Relaxed structures: amorphous Hf54Al46 oxynitride with 11% N

A learned potential made each cell by melting and quenching, and DFT then relaxed it at 0 K.

A cell of the glass, with its volume free (Al17Hf20N7O55), relaxed in r2SCAN+rVV10:
99
Lattice="10.6358 0 0 0 10.6358 0 0 0 10.6358" pbc="T T T"
Al 9.609 1.912 0.021
O 0.985 1.517 0.16
Hf 4.199 9.494 0.185
O 5.708 4.159 0.26
N 7.687 1.867 0.378
N 6.41 6.623 0.456
O 3.768 1.719 0.572
Al 7.204 4.964 0.675
Al 9.355 8.343 0.661
Hf 5.628 2.261 0.83
O 7.796 9.007 1.047
O 10.573 9.481 0.984
O 5.718 0.153 1.069
O 2.426 10.208 1.127
Al 0.715 6.259 1.21
O 9.677 6.868 1.446
Al 2.272 1.433 1.46
O 2.002 3.274 1.576
O 9.85 2.486 1.678
Al 6.614 7.819 1.808
O 3.568 5.772 1.885
O 8.021 4.426 2.112
O 1.594 7.621 2.075
N 4.928 8.569 2.069
Al 8.128 2.601 2.284
O 6.333 2.386 2.686
O 0.47 5.211 2.672
Hf 1.02 9.584 2.74
Al 5.604 10.188 2.785
O 1.245 1.016 2.873
O 7.697 7.25 3.138
Hf 2.495 4.41 3.155
Hf 9.212 5.767 3.188
Hf 3.446 7.548 3.198
Al 0.033 2.245 3.259
O 7.168 10.063 3.461
O 3.953 3.309 3.767
O 4.667 0.508 3.936
O 8.963 2.27 3.892
O 2.581 9.277 3.919
O 10.129 9.756 3.898
Al 5.243 2.211 4.086
O 1.089 3.277 4.329
Hf 8.423 8.853 4.278
O 2.452 6.03 4.561
O 9.902 6.986 4.765
O 8.56 4.822 4.873
N 4.464 7.876 4.934
O 6.38 2.451 5.389
Hf 3.843 9.79 5.484
Hf 8.455 2.983 5.773
Hf 0.804 6.155 5.947
N 7.467 8.358 5.943
O 5.952 5.486 6.03
O 2.793 1.276 6.108
Hf 7.904 6.416 6.23
O 10.22 2.022 6.329
Hf 1.586 2.859 6.27
Hf 4.097 6.369 6.296
O 3.066 4.344 6.571
O 5.324 0.054 6.799
O 0.38 4.476 6.938
O 2.481 9.576 6.908
Al 6.081 1.663 6.965
O 9.87 9.41 7.008
O 2.127 6.943 7.142
O 7.827 1.694 7.24
O 8.042 4.396 7.382
O 9.872 6.62 7.401
O 4.405 8.052 7.535
Hf 6.314 8.84 7.567
Hf 9.497 0.541 7.697
Al 2.49 0.569 7.74
Al 6.276 4.843 7.716
O 5.421 3.055 7.915
N 6.962 6.806 8.026
Al 3.778 3.827 8.183
Al 10.114 8.176 8.189
Al 2.718 8.328 8.248
O 0.815 0.569 8.279
O 2.454 2.52 8.347
O 4.7 5.455 8.365
O 7.693 10.159 8.36
Hf 9.868 4.862 8.749
O 1.004 8.46 9.037
O 3.029 10.222 9.221
O 10.159 2.97 9.313
O 9.027 7.945 9.619
O 5.802 9.352 9.638
Al 7.575 6.861 9.66
O 9.51 0.282 9.851
O 3.305 4.317 9.897
O 8.292 5.219 9.958
O 3.516 7.687 10.042
Hf 1.044 10.248 10.073
Hf 1.56 3.449 10.201
N 0.634 5.308 10.222
Hf 7.412 10.484 10.33
Hf 4.379 5.907 10.567

A cell of the glass, with its volume free (Al17Hf20N7O55), relaxed in r2SCAN+rVV10:
99
Lattice="10.4304 0 0 0 10.4304 0 0 0 10.4304" pbc="T T T"
O 9.832 3.382 0.116
Al 5.809 10.113 0.063
O 4.173 0.59 0.156
O 1.653 1.831 0.41
O 3.128 3.752 0.416
Hf 1.211 10.265 0.494
O 9.265 6.29 0.551
O 7.148 0.94 0.66
O 9.654 10.096 0.782
O 7.441 3.895 0.948
O 0.871 8.052 1.058
Hf 8.795 8.197 1.125
O 0.92 5.118 1.354
Al 6.438 5.343 1.605
N 6.918 7.141 1.571
Al 6.763 2.268 1.706
O 5.369 9.589 1.71
O 5.038 2.173 1.912
Hf 1.654 3.306 1.975
Hf 9.397 4.735 2.015
Al 4.219 0.513 2.117
N 2.465 10.027 2.172
Al 5.585 8.05 2.411
O 4.043 7.17 2.472
Hf 2.185 8.114 2.648
O 5.212 4.689 2.708
O 2.921 1.847 3.004
Al 4.167 3.173 3.107
O 7.643 5.237 3.142
O 8.696 8.764 3.113
N 10.424 3.483 3.324
N 2.721 4.38 3.331
O 7.165 2.534 3.381
O 9.876 6.219 3.447
Al 3.889 5.782 3.657
O 5.107 0.351 3.977
O 0.846 8.589 4.05
Al 2.323 0.531 4.071
Hf 7.995 7.108 4.124
O 6.128 8.075 4.096
O 0.534 0.825 4.313
O 2.43 6.679 4.347
Hf 6.509 4.283 4.536
Hf 0.94 5.139 4.467
O 3.279 9.208 4.512
Hf 9.694 9.695 4.63
O 4.875 2.983 4.745
O 8.447 0.781 4.99
Hf 6.452 1.398 5.148
O 4.987 5.661 5.067
Al 5.068 9.223 5.064
Hf 9.678 2.453 5.162
O 2.647 1.339 5.742
O 8.739 8.114 5.7
N 7.685 3.159 5.826
O 9.955 4.431 5.841
O 7.329 5.825 5.844
Hf 2.045 8.146 5.768
O 2.142 4.419 6.133
O 6.302 10.036 6.104
O 0.472 6.73 6.19
Hf 3.577 2.964 6.511
O 0.47 9.42 6.481
O 5.052 7.979 6.605
Al 8.409 4.609 6.71
Al 5.579 6.243 6.715
O 5.374 2.014 6.917
O 0.212 2.119 6.978
O 3.024 9.491 7.04
Al 1.439 5.636 7.218
Al 9.783 8.155 7.217
O 2.684 6.898 7.299
Hf 1.646 0.5 7.47
O 4.627 4.896 7.582
Hf 6.665 8.941 7.759
O 8.634 9.478 7.831
O 6.629 6.917 8.211
N 2.616 2.217 8.353
O 8.566 4.75 8.411
Al 6.135 1.993 8.468
Hf 3.384 8.247 8.626
O 0.029 7.463 8.686
O 6.262 0.252 8.784
O 1.15 4.839 8.751
O 7.853 2.218 8.898
Hf 0.655 2.815 8.95
O 0.111 0.778 9.069
O 2.059 9.577 9.275
O 5.081 2.964 9.474
Hf 4.118 4.894 9.536
Hf 8.529 0.269 9.569
O 5.127 8.511 9.563
Al 8.283 3.709 9.739
O 2.9 6.629 9.871
Al 3.519 2.124 10.048
Al 6.477 7.28 10.022
N 7.549 8.866 10.081
Hf 0.777 6.397 10.171
O 5.672 5.668 10.406

A cell of the glass, with its volume free (Al17Hf20N7O55), relaxed in r2SCAN+rVV10:
99
Lattice="10.6001 0 0 0 10.6001 0 0 0 10.6001" pbc="T T T"
Hf 1.051 0.316 0.047
O 2.997 1.076 0.124
O 3.15 6.469 0.348
N 1.213 8.854 0.282
Hf 1.276 5.29 0.509
O 10.1 6.58 0.57
O 8.17 8.341 0.664
O 5.938 2.787 0.83
Hf 7.251 4.433 1.006
O 5.679 7.959 1.32
Hf 8.681 0.761 1.38
Al 4.865 6.369 1.397
O 0.186 1.387 1.451
Hf 4.069 2.371 1.502
N 6.869 10.401 1.575
O 3.887 4.207 2.029
Hf 2.373 8.186 2.034
O 1.33 3.959 2.221
N 8.873 4.665 2.265
Al 9.826 6.246 2.341
O 3.446 9.756 2.327
O 6.2 5.561 2.36
O 1.149 6.331 2.417
Hf 7.471 8.646 2.64
O 9.332 9.934 2.643
Al 0.895 2.364 2.718
O 7.83 2.019 2.771
O 3.727 6.815 2.76
O 2.479 1.7 2.949
Al 6.542 0.778 3.147
O 4.892 1.376 3.103
Hf 2.728 5.165 3.361
N 9.157 7.492 3.547
Al 3.441 0.361 3.55
O 1.302 8.673 3.607
Al 10.204 9.059 3.844
Hf 8.654 3.559 3.921
O 6.307 7.659 4.014
O 10.38 2.264 4.095
Al 6.041 5.91 4.072
N 6.976 10.227 4.511
O 4.582 5.079 4.607
O 7.422 5.112 4.852
O 9.943 4.736 5.035
O 2.128 4.813 5.243
O 0.161 10.173 5.184
O 3.12 10.399 5.197
O 7.436 2.597 5.337
Hf 9.042 6.593 5.503
O 2.968 7.343 5.494
Al 6.301 8.62 5.53
Al 10.587 1.266 5.597
Hf 1.65 8.738 5.812
Al 0.702 4.112 5.918
O 0.114 7.473 5.996
Hf 7.108 0.788 6.312
O 5.098 1.753 6.322
Hf 3.792 5.808 6.318
O 5.558 7.06 6.302
O 7.936 8.221 6.301
Al 4.178 0.187 6.513
O 1.02 2.439 6.458
O 9.21 1.159 6.648
O 5.578 9.802 6.706
Hf 7.218 3.97 6.85
N 8.207 5.733 7.368
O 0.201 4.601 7.543
Al 4.216 2.506 7.635
O 3.115 3.896 7.577
O 5.567 4.909 7.616
Al 6.484 6.528 7.71
O 2.026 9.055 7.747
O 3.456 0.89 8.004
Al 8.196 8.544 8.012
N 7.357 2.357 8.065
O 7.892 10.243 8.17
O 3.692 6.529 8.28
Hf 1.282 3.279 8.593
Hf 9.028 1.18 8.703
O 6.739 7.868 8.826
O 9.539 7.86 8.893
O 0.516 1.45 9.012
Hf 9.646 5.721 8.988
O 4.889 2.925 9.187
O 1.157 6.321 9.288
Hf 2.46 7.873 9.273
Hf 4.148 4.895 9.393
Al 4.022 0.209 9.548
Al 6.434 2.124 9.742
O 5.725 0.472 9.78
O 4.103 9.08 9.838
O 0.039 4.08 9.996
O 8.087 5.011 9.974
O 2.556 3.878 10.163
O 9.638 10.34 10.294
O 8.166 1.993 10.423
Hf 6.275 9.122 10.493
O 5.571 5.465 10.585
Al 9.863 8.369 10.595

A cell of the glass, with its volume free (Al18Hf20N6O58), relaxed in r2SCAN+rVV10:
102
Lattice="10.6766 0 0 0 10.6766 0 0 0 10.6766" pbc="T T T"
O 7.017 0.154 0.199
O 7.84 4.751 0.221
Hf 0.368 6.104 0.318
Hf 3.092 8.007 0.621
Al 5.313 10.662 0.625
O 0.163 1.171 0.676
O 2.436 2.484 0.799
Al 6.508 3.658 0.91
O 4.965 9.003 0.874
Hf 8.821 0.938 1.135
O 0.37 4.333 1.085
O 4.63 3.754 1.209
N 9.421 6.971 1.2
O 4.588 6.571 1.271
O 6.977 7.449 1.299
O 1.096 8.184 1.283
O 9.65 9.652 1.414
Al 0.726 2.687 1.532
Al 8.018 5.915 1.706
O 5.199 1.143 1.968
O 7.383 2.484 2.034
O 6.601 4.9 2.328
Al 5.507 8.049 2.354
Al 10.204 8.147 2.365
Hf 3.487 2.128 2.469
O 9.87 2.386 2.587
Hf 4.678 5.188 2.808
O 3.373 8.253 2.782
O 8.087 0.265 3.004
O 2.912 0.345 3.062
Al 6.499 0.998 3.173
Al 8.499 3.369 3.152
O 8.873 5.101 3.178
O 1.594 2.733 3.316
N 5.889 9.615 3.433
O 8.835 8.274 3.591
O 2.76 5.706 3.697
N 4.14 3.466 3.887
O 5.391 6.865 3.869
Al 2.282 7.399 3.917
N 0.471 7.476 3.903
Al 7.626 9.489 4.011
Hf 3.959 9.819 4.146
Al 2.344 4.112 4.445
O 0.037 0.145 4.51
Hf 10.064 5.909 4.598
Hf 0.059 2.082 4.668
O 6.447 1.8 4.765
O 8.825 2.926 4.877
O 0.588 4.394 4.909
Hf 10.084 9.068 5.215
O 2.692 8.57 5.264
O 4.229 0.607 5.509
Al 5.216 7.081 5.63
Hf 4.678 2.609 5.754
N 8.195 9.521 5.794
O 2.739 3.296 6.034
Al 7.545 2.548 6.052
O 5.278 8.822 6.179
O 6.256 3.835 6.26
O 9.651 6.859 6.295
O 3.989 6.181 6.438
O 6.706 6.63 6.49
O 0.286 2.011 6.691
O 0.404 9.008 6.903
Al 2.172 9.003 6.921
Al 4.905 10.553 7.041
Hf 7.118 8.564 7.199
O 8.147 1.558 7.423
O 5.315 1.671 7.537
Al 6.671 5.114 7.462
O 1.343 5.422 7.544
Hf 1.56 3.422 7.736
O 3.302 10.114 7.661
O 8.088 4.306 7.994
Hf 0.139 7.006 7.953
O 2.064 7.713 8.048
O 6.273 10.151 8.137
Hf 3.357 6.176 8.318
Hf 9.961 1.338 8.499
O 2.642 1.97 8.683
O 5.506 5.474 8.779
O 0.931 0.164 8.866
O 3.142 4.268 8.906
Hf 6.798 1.289 9.016
O 10.595 3.175 8.965
Al 2.779 0.271 9.122
N 7.423 7.748 9.126
O 10.025 5.653 9.348
O 4.269 7.684 9.442
Al 8.982 4.122 9.478
O 10.421 8.174 9.663
O 9.205 10.451 9.764
O 4.424 0.774 9.99
O 8.554 2.231 9.985
O 5.988 2.86 10.035
Hf 3.916 2.865 10.051
Hf 5.896 6.88 10.153
O 2.255 6.414 10.351
O 2.53 9.793 10.482
Hf 8.551 8.473 10.603
Hf 0.515 9.898 10.625
